Relaxed structures from a DFT study of a vacancy of Ga in Ga2O3 (C2/m)

They can include metastable forms and reference structures, such as a clean host or a free molecule. Learned potentials proposed many of the starting structures, and made any amorphous part.

A periodic cell (Ga67O102, charge -3), relaxed in HSE06:
169
Lattice="-3.3664 -4.563 -11.2802 -1.3865 -12.168 5.6401 -10.8923 6.084 -5.6401" pbc="T T T"
Ga -13.589 1.515 -15.263
O -13.13 -4.55 -13.515
O -13.136 -1.512 -13.499
O -13.142 1.506 -13.482
Ga -10.198 -3.006 -12.936
Ga -10.197 0.078 -12.932
O -9.219 -4.521 -12.641
O -9.234 -1.469 -12.645
Ga -13.443 -6.09 -12.375
Ga -13.456 -3.037 -12.344
Ga -13.454 -0.001 -12.314
O -11.599 -6.077 -11.74
O -11.573 -3.017 -11.672
O -5.374 -4.489 -11.628
O -11.549 0.006 -11.646
O -13.628 -7.607 -10.959
O -7.361 -6.078 -11.045
O -13.63 -4.55 -10.957
O -7.473 -3.037 -10.893
O -13.612 -1.509 -10.921
Ga -11.756 -7.602 -10.263
Ga -11.748 -4.56 -10.271
Ga -11.696 1.523 -10.253
Ga -11.721 -10.61 -10.204
Ga -5.683 -6.077 -10.204
Ga -5.578 -3.044 -10.236
Ga -11.702 -1.547 -10.217
O -9.8 -10.564 -9.888
O -3.704 -6.077 -9.916
O -9.788 -1.609 -9.896
O -9.78 1.469 -9.915
O -9.917 -7.55 -9.818
O -9.913 -4.624 -9.823
Ga -8.825 -8.966 -9.591
Ga -8.821 -3.21 -9.596
Ga -8.816 -0.078 -9.628
O -12.054 -12.142 -9.066
O -12.149 -9.122 -9.072
O -5.882 -7.625 -9.069
O -11.999 -6.079 -9.148
O -5.893 -4.544 -9.054
O -12.142 -3.037 -9.08
O -5.872 -1.506 -9.078
O -12.031 -0.014 -9.081
O -12.012 3.031 -9.098
Ga -10.2 -6.084 -8.46
O -8.346 -0.025 -7.854
O -8.368 -12.154 -7.839
O -8.258 -9.13 -7.84
O -8.401 -6.089 -7.772
O -8.251 -3.046 -7.848
Ga -5.461 -10.655 -7.314
Ga -11.579 -8.958 -7.324
Ga -5.467 -7.611 -7.295
Ga -5.461 -4.561 -7.285
Ga -11.575 -3.202 -7.329
Ga -5.424 -1.515 -7.297
Ga -11.574 -0.071 -7.303
Ga -11.582 2.999 -7.319
O -10.487 -7.543 -7.096
O -10.483 -4.618 -7.102
O -4.469 -12.178 -7.036
O -10.612 -10.559 -7.024
O -4.477 -9.133 -7.013
O -4.482 -6.09 -6.992
O -4.465 -3.049 -7.008
O -10.6 -1.604 -7.032
O -10.587 1.468 -7.029
O -10.603 4.529 -6.998
Ga -8.704 -13.69 -6.667
Ga -8.698 -10.621 -6.703
Ga -8.644 -4.566 -6.657
Ga -2.543 -3.04 -6.684
Ga -8.679 -1.557 -6.716
Ga -8.679 1.498 -6.695
Ga -8.652 -7.607 -6.649
O -6.796 -13.672 -6.016
O -6.788 -10.659 -5.999
O -12.927 -9.131 -6.027
O -6.77 -7.618 -5.963
O -6.772 -4.561 -5.961
O -6.778 -1.505 -6.004
O -6.791 1.524 -6.011
O -13.038 -6.089 -5.876
O -8.851 -12.174 -5.274
O -2.712 -4.579 -5.264
O -8.821 -3.026 -5.26
O -2.747 -1.595 -5.292
O -8.839 -0.003 -5.285
O -8.856 3.04 -5.268
O -8.827 -9.15 -5.248
O -8.801 -6.091 -5.18
Ga -6.946 -12.166 -4.606
Ga -6.943 -9.131 -4.575
Ga -13.107 -7.563 -4.635
Ga -6.949 -3.028 -4.566
Ga -6.949 0.006 -4.593
Ga -6.968 3.065 -4.585
Ga -6.957 -6.078 -4.545
O -5.042 -15.202 -4.272
O -5.026 -12.161 -4.288
O -5.03 -9.119 -4.267
O -11.181 -7.646 -4.278
O -11.186 -4.57 -4.288
O -5.05 -3.039 -4.27
O -11.172 -1.526 -4.294
O -5.044 0.035 -4.281
O -11.18 1.516 -4.287
O -5.038 -6.074 -4.244
Ga -4.047 -13.69 -3.995
Ga -4.04 -10.641 -3.984
Ga -10.202 -9.162 -3.984
Ga -4.046 -7.596 -3.965
Ga -10.23 -6.106 -4.021
Ga -4.05 -4.546 -3.959
Ga -10.204 -3.059 -4.011
Ga -4.065 -1.503 -4.009
Ga -10.197 0 -4.008
Ga -10.235 3.059 -3.997
O -7.264 -10.656 -3.421
O -7.27 -7.618 -3.405
O -7.278 -4.546 -3.401
O -7.259 -1.5 -3.419
O -7.29 1.54 -3.436
O -3.579 -1.507 -2.267
O -3.615 -13.707 -2.226
O -3.625 -10.627 -2.21
O -9.743 -9.145 -2.203
O -3.63 -7.587 -2.185
O -9.774 -6.104 -2.221
O -3.617 -4.542 -2.184
O -9.755 -3.058 -2.238
O -3.635 1.532 -2.182
Ga -6.798 -10.663 -1.643
Ga -6.837 -7.605 -1.632
Ga -6.829 -4.546 -1.629
Ga -6.804 -1.498 -1.619
O -5.803 -12.174 -1.364
O -5.853 -9.121 -1.352
O -11.984 -4.566 -1.369
O -5.847 -3.035 -1.352
O -5.861 -6.079 -1.346
Ga -3.825 -12.175 -1.076
Ga -10.084 -4.576 -1.074
Ga -3.931 -9.125 -1.025
Ga -10.084 -7.611 -1.047
Ga -3.944 -6.057 -1.022
Ga -3.923 -2.976 -1.006
Ga -3.927 -0.041 -1.005
O -2.034 -9.131 -0.385
O -8.194 -7.601 -0.355
O -2.037 -6.107 -0.376
O -8.213 -4.578 -0.38
O -2 -3.122 -0.38
O -4.141 -10.566 0.38
O -4.104 -7.581 0.377
O -10.255 -6.099 0.364
O -4.107 -4.558 0.386
Ga -2.219 -10.712 1.006
Ga -2.197 -7.632 1.022
Ga -2.21 -4.564 1.025
O -6.447 -9.073 1.389
Ga -5.452 -10.603 1.679
Ga -5.459 -7.533 1.663
O -2.524 -9.146 2.184
O -2.511 -6.101 2.186
O -2.562 -12.181 2.268
Ga -2.076 -12.186 4.009
Ga -2.091 -9.143 3.959

A periodic cell (Ga67O102, charge -3), relaxed in DD-r2SCAN (26.5% exact exchange):
169
Lattice="-3.3153 -4.5262 -11.2031 -1.3831 -12.0698 5.6015 -10.7797 6.0349 -5.6015" pbc="T T T"
Ga -13.431 1.502 -15.16
O -12.975 -4.514 -13.423
O -12.981 -1.501 -13.409
O -12.987 1.493 -13.392
Ga -10.084 -2.979 -12.848
Ga -10.083 0.082 -12.845
O -9.107 -4.482 -12.558
O -9.123 -1.454 -12.56
Ga -13.296 -6.041 -12.289
Ga -13.307 -3.013 -12.261
Ga -13.303 -0.003 -12.231
O -11.467 -6.029 -11.652
O -11.442 -2.995 -11.588
O -11.417 0.004 -11.563
O -5.304 -4.455 -11.545
O -7.283 -6.028 -10.965
O -13.485 -7.546 -10.889
O -13.486 -4.514 -10.887
O -13.466 -1.498 -10.852
O -7.385 -3.01 -10.822
Ga -11.632 -7.539 -10.194
Ga -11.625 -4.526 -10.201
Ga -5.509 -3.018 -10.166
Ga -11.569 1.509 -10.183
Ga -11.593 -10.524 -10.136
Ga -5.616 -6.028 -10.132
Ga -11.574 -1.536 -10.149
O -9.69 -10.474 -9.817
O -3.656 -6.028 -9.846
O -9.804 -4.59 -9.753
O -9.679 -1.601 -9.825
O -9.672 1.454 -9.845
O -9.809 -7.487 -9.748
Ga -8.712 -0.082 -9.561
Ga -8.717 -8.888 -9.525
Ga -8.713 -3.19 -9.53
O -11.883 -6.03 -9.082
O -11.93 -12.044 -9.005
O -12.025 -9.047 -9.011
O -5.817 -7.565 -9.006
O -5.827 -4.505 -8.992
O -12.019 -3.015 -9.019
O -5.808 -1.493 -9.013
O -11.909 -0.016 -9.019
O -11.891 3.005 -9.035
Ga -10.089 -6.035 -8.402
O -8.269 -12.054 -7.785
O -8.159 -9.055 -7.785
O -8.152 -3.023 -7.792
O -8.247 -0.026 -7.799
O -8.295 -6.04 -7.722
Ga -5.404 -10.57 -7.264
Ga -11.465 -8.88 -7.274
Ga -11.461 -3.182 -7.279
Ga -11.457 -0.074 -7.253
Ga -11.467 2.973 -7.269
Ga -5.408 -7.55 -7.245
Ga -5.401 -4.526 -7.235
Ga -5.364 -1.503 -7.246
O -10.373 -7.48 -7.051
O -10.369 -4.583 -7.056
O -4.416 -12.081 -6.991
O -10.499 -10.469 -6.978
O -4.421 -9.06 -6.968
O -4.409 -3.026 -6.961
O -10.487 -1.596 -6.986
O -10.474 1.455 -6.983
O -10.49 4.491 -6.955
O -4.425 -6.042 -6.947
Ga -8.604 -10.533 -6.654
Ga -8.585 -1.546 -6.667
Ga -8.609 -13.579 -6.621
Ga -8.553 -7.544 -6.602
Ga -8.546 -4.53 -6.61
Ga -2.506 -3.017 -6.638
Ga -8.585 1.486 -6.648
O -6.72 -13.562 -5.97
O -6.712 -10.572 -5.952
O -12.793 -9.06 -5.982
O -6.701 -1.493 -5.957
O -6.713 1.512 -5.966
O -6.691 -7.555 -5.917
O -6.693 -4.524 -5.915
O -12.895 -6.042 -5.838
O -2.711 -1.58 -5.258
O -8.749 -0.005 -5.252
O -8.761 -12.074 -5.24
O -8.736 -9.075 -5.216
O -8.71 -6.041 -5.152
O -2.678 -4.543 -5.232
O -8.729 -3.003 -5.227
O -8.766 3.014 -5.237
Ga -6.874 -12.067 -4.573
Ga -12.974 -7.504 -4.605
Ga -6.877 0.006 -4.559
Ga -6.895 3.04 -4.554
Ga -6.871 -9.057 -4.543
Ga -6.881 -6.029 -4.514
Ga -6.876 -3.003 -4.533
O -4.973 -12.063 -4.255
O -11.075 -4.532 -4.255
O -11.062 -1.514 -4.262
O -11.069 1.503 -4.256
O -4.989 -15.079 -4.242
O -4.977 -9.045 -4.235
O -11.07 -7.588 -4.246
O -4.982 -6.024 -4.211
O -4.994 -3.012 -4.236
O -4.99 0.035 -4.247
Ga -3.997 -13.579 -3.967
Ga -3.99 -10.555 -3.957
Ga -10.093 -9.091 -3.956
Ga -10.125 -6.059 -3.997
Ga -10.096 -3.034 -3.983
Ga -4.012 -1.488 -3.979
Ga -10.089 -0.001 -3.98
Ga -10.128 3.034 -3.971
Ga -3.994 -7.535 -3.938
Ga -3.999 -4.507 -3.931
O -7.197 -10.569 -3.395
O -7.202 -7.556 -3.381
O -7.21 -4.51 -3.377
O -7.192 -1.488 -3.391
O -7.223 1.528 -3.412
O -3.571 -13.599 -2.211
O -3.581 -10.539 -2.196
O -9.639 -9.072 -2.189
O -3.583 -7.525 -2.171
O -9.671 -6.056 -2.21
O -3.57 -4.505 -2.168
O -9.652 -3.034 -2.223
O -3.533 -1.495 -2.247
O -3.588 1.521 -2.167
Ga -6.734 -10.578 -1.63
Ga -6.773 -7.543 -1.621
Ga -6.767 -4.51 -1.618
Ga -6.738 -1.485 -1.604
O -5.742 -12.077 -1.356
O -11.868 -4.532 -1.364
O -5.793 -9.047 -1.345
O -5.801 -6.03 -1.339
O -5.787 -3.012 -1.346
Ga -3.783 -12.077 -1.07
Ga -9.987 -4.541 -1.067
Ga -3.891 -9.051 -1.018
Ga -9.985 -7.549 -1.042
Ga -3.902 -6.008 -1.015
Ga -3.884 -2.953 -0.995
Ga -3.888 -0.039 -0.995
O -2.012 -9.057 -0.379
O -2.015 -6.057 -0.37
O -8.133 -4.541 -0.373
O -1.981 -3.093 -0.372
O -8.114 -7.538 -0.349
O -4.102 -10.485 0.373
O -4.068 -7.521 0.37
O -10.162 -6.051 0.356
O -4.07 -4.522 0.38
Ga -2.199 -10.626 0.996
Ga -2.181 -7.571 1.016
Ga -2.192 -4.528 1.019
O -6.388 -8.999 1.382
Ga -5.396 -10.517 1.668
Ga -5.405 -7.47 1.653
O -2.55 -12.084 2.248
O -2.513 -9.073 2.169
O -2.5 -6.053 2.172
Ga -2.084 -9.071 3.932
Ga -2.071 -12.091 3.979

A periodic cell (Ga67O102, charge -3), relaxed in r2SCAN:
169
Lattice="-3.3555 -4.5596 -11.2827 -1.3864 -12.1589 5.6413 -10.8701 6.0794 -5.6413" pbc="T T T"
Ga -13.555 1.513 -15.265
O -13.084 -4.547 -13.518
O -13.089 -1.512 -13.503
O -13.095 1.504 -13.486
Ga -10.179 -3.003 -12.942
Ga -10.177 0.08 -12.937
O -9.195 -4.517 -12.65
O -9.209 -1.468 -12.652
Ga -13.415 -6.086 -12.377
Ga -13.426 -3.035 -12.349
Ga -13.422 -0.002 -12.319
O -11.57 -6.073 -11.734
O -11.544 -3.017 -11.668
O -5.36 -4.492 -11.624
O -11.519 0.004 -11.643
O -13.603 -7.601 -10.967
O -7.363 -6.073 -11.039
O -13.604 -4.549 -10.966
O -7.457 -3.034 -10.901
O -13.584 -1.51 -10.93
Ga -11.731 -7.595 -10.266
Ga -11.725 -4.559 -10.274
Ga -11.672 1.521 -10.253
Ga -11.695 -10.603 -10.206
Ga -5.673 -6.073 -10.209
Ga -5.565 -3.041 -10.236
Ga -11.677 -1.547 -10.219
O -9.778 -10.554 -9.886
O -3.697 -6.073 -9.913
O -9.767 -1.61 -9.894
O -9.76 1.467 -9.913
O -9.891 -7.538 -9.823
O -9.887 -4.628 -9.828
Ga -8.8 -8.955 -9.591
Ga -8.796 -3.212 -9.596
Ga -8.792 -0.08 -9.627
O -12.043 -12.134 -9.068
O -12.136 -9.114 -9.074
O -5.885 -7.62 -9.071
O -11.986 -6.075 -9.142
O -5.895 -4.54 -9.057
O -12.131 -3.037 -9.082
O -5.874 -1.504 -9.078
O -12.023 -0.014 -9.082
O -12.004 3.03 -9.1
Ga -10.177 -6.08 -8.462
O -8.312 -0.025 -7.855
O -8.332 -12.145 -7.841
O -8.225 -9.122 -7.841
O -8.369 -6.084 -7.781
O -8.219 -3.045 -7.849
Ga -5.454 -10.648 -7.317
Ga -11.559 -8.947 -7.327
Ga -5.459 -7.605 -7.3
Ga -5.452 -4.559 -7.29
Ga -11.555 -3.204 -7.332
Ga -5.414 -1.513 -7.3
Ga -11.555 -0.072 -7.307
Ga -11.566 2.997 -7.322
O -10.468 -7.531 -7.095
O -10.464 -4.621 -7.1
O -4.459 -12.17 -7.042
O -10.588 -10.549 -7.029
O -4.465 -9.126 -7.019
O -4.468 -6.086 -6.998
O -4.451 -3.048 -7.013
O -10.578 -1.605 -7.038
O -10.565 1.468 -7.034
O -10.58 4.525 -7.006
Ga -8.684 -13.68 -6.67
Ga -8.678 -10.612 -6.704
Ga -8.624 -4.564 -6.657
Ga -2.534 -3.039 -6.687
Ga -8.66 -1.556 -6.717
Ga -8.66 1.498 -6.697
Ga -8.631 -7.6 -6.649
O -6.779 -13.664 -6.01
O -6.771 -10.649 -5.993
O -12.898 -9.125 -6.022
O -6.751 -7.61 -5.958
O -6.753 -4.558 -5.957
O -6.76 -1.505 -5.998
O -6.772 1.522 -6.006
O -12.992 -6.086 -5.885
O -8.836 -12.163 -5.281
O -8.811 -9.142 -5.255
O -2.706 -4.574 -5.272
O -8.805 -3.025 -5.267
O -2.739 -1.587 -5.299
O -8.824 -0.005 -5.292
O -8.841 3.037 -5.276
O -8.785 -6.086 -5.189
Ga -6.933 -12.157 -4.604
Ga -6.93 -9.124 -4.574
Ga -13.079 -7.558 -4.638
Ga -6.934 -3.025 -4.567
Ga -6.936 0.006 -4.592
Ga -6.953 3.061 -4.585
Ga -6.941 -6.073 -4.546
O -5.034 -15.19 -4.268
O -5.017 -12.152 -4.284
O -5.02 -9.112 -4.263
O -11.16 -7.642 -4.273
O -11.165 -4.566 -4.282
O -5.038 -3.034 -4.265
O -11.152 -1.525 -4.29
O -5.034 0.034 -4.276
O -11.161 1.514 -4.284
O -5.027 -6.069 -4.24
Ga -4.033 -13.68 -3.991
Ga -4.026 -10.634 -3.982
Ga -10.176 -9.156 -3.981
Ga -4.031 -7.591 -3.965
Ga -10.205 -6.102 -4.019
Ga -4.034 -4.541 -3.956
Ga -10.178 -3.057 -4.008
Ga -4.047 -1.5 -4.004
Ga -10.172 0 -4.006
Ga -10.211 3.057 -3.996
O -7.266 -10.647 -3.42
O -7.271 -7.612 -3.405
O -7.279 -4.543 -3.403
O -7.262 -1.499 -3.418
O -7.293 1.539 -3.437
O -3.554 -1.507 -2.262
O -3.59 -13.698 -2.225
O -3.6 -10.619 -2.211
O -9.707 -9.138 -2.204
O -3.604 -7.581 -2.186
O -9.738 -6.1 -2.222
O -3.592 -4.538 -2.183
O -9.72 -3.056 -2.238
O -3.61 1.53 -2.182
Ga -6.789 -10.656 -1.644
Ga -6.828 -7.599 -1.634
Ga -6.821 -4.543 -1.633
Ga -6.795 -1.497 -1.622
O -5.788 -12.166 -1.369
O -5.839 -9.114 -1.357
O -5.847 -6.074 -1.351
O -11.962 -4.565 -1.375
O -5.835 -3.033 -1.358
Ga -3.812 -12.166 -1.073
Ga -10.065 -4.574 -1.074
Ga -3.922 -9.118 -1.028
Ga -10.064 -7.605 -1.048
Ga -3.934 -6.052 -1.023
Ga -3.917 -2.975 -1.002
Ga -3.921 -0.041 -1.002
O -2.027 -9.125 -0.38
O -2.031 -6.101 -0.369
O -8.195 -4.574 -0.374
O -1.996 -3.112 -0.37
O -8.176 -7.594 -0.348
O -4.133 -10.567 0.371
O -4.099 -7.578 0.37
O -10.239 -6.094 0.358
O -4.103 -4.554 0.381
Ga -2.212 -10.704 1.003
Ga -2.195 -7.627 1.024
Ga -2.208 -4.561 1.029
O -6.435 -9.068 1.394
Ga -5.434 -10.597 1.682
Ga -5.445 -7.527 1.666
O -2.538 -9.141 2.184
O -2.525 -6.098 2.187
O -2.575 -12.172 2.263
Ga -2.083 -12.179 4.005
Ga -2.095 -9.138 3.957
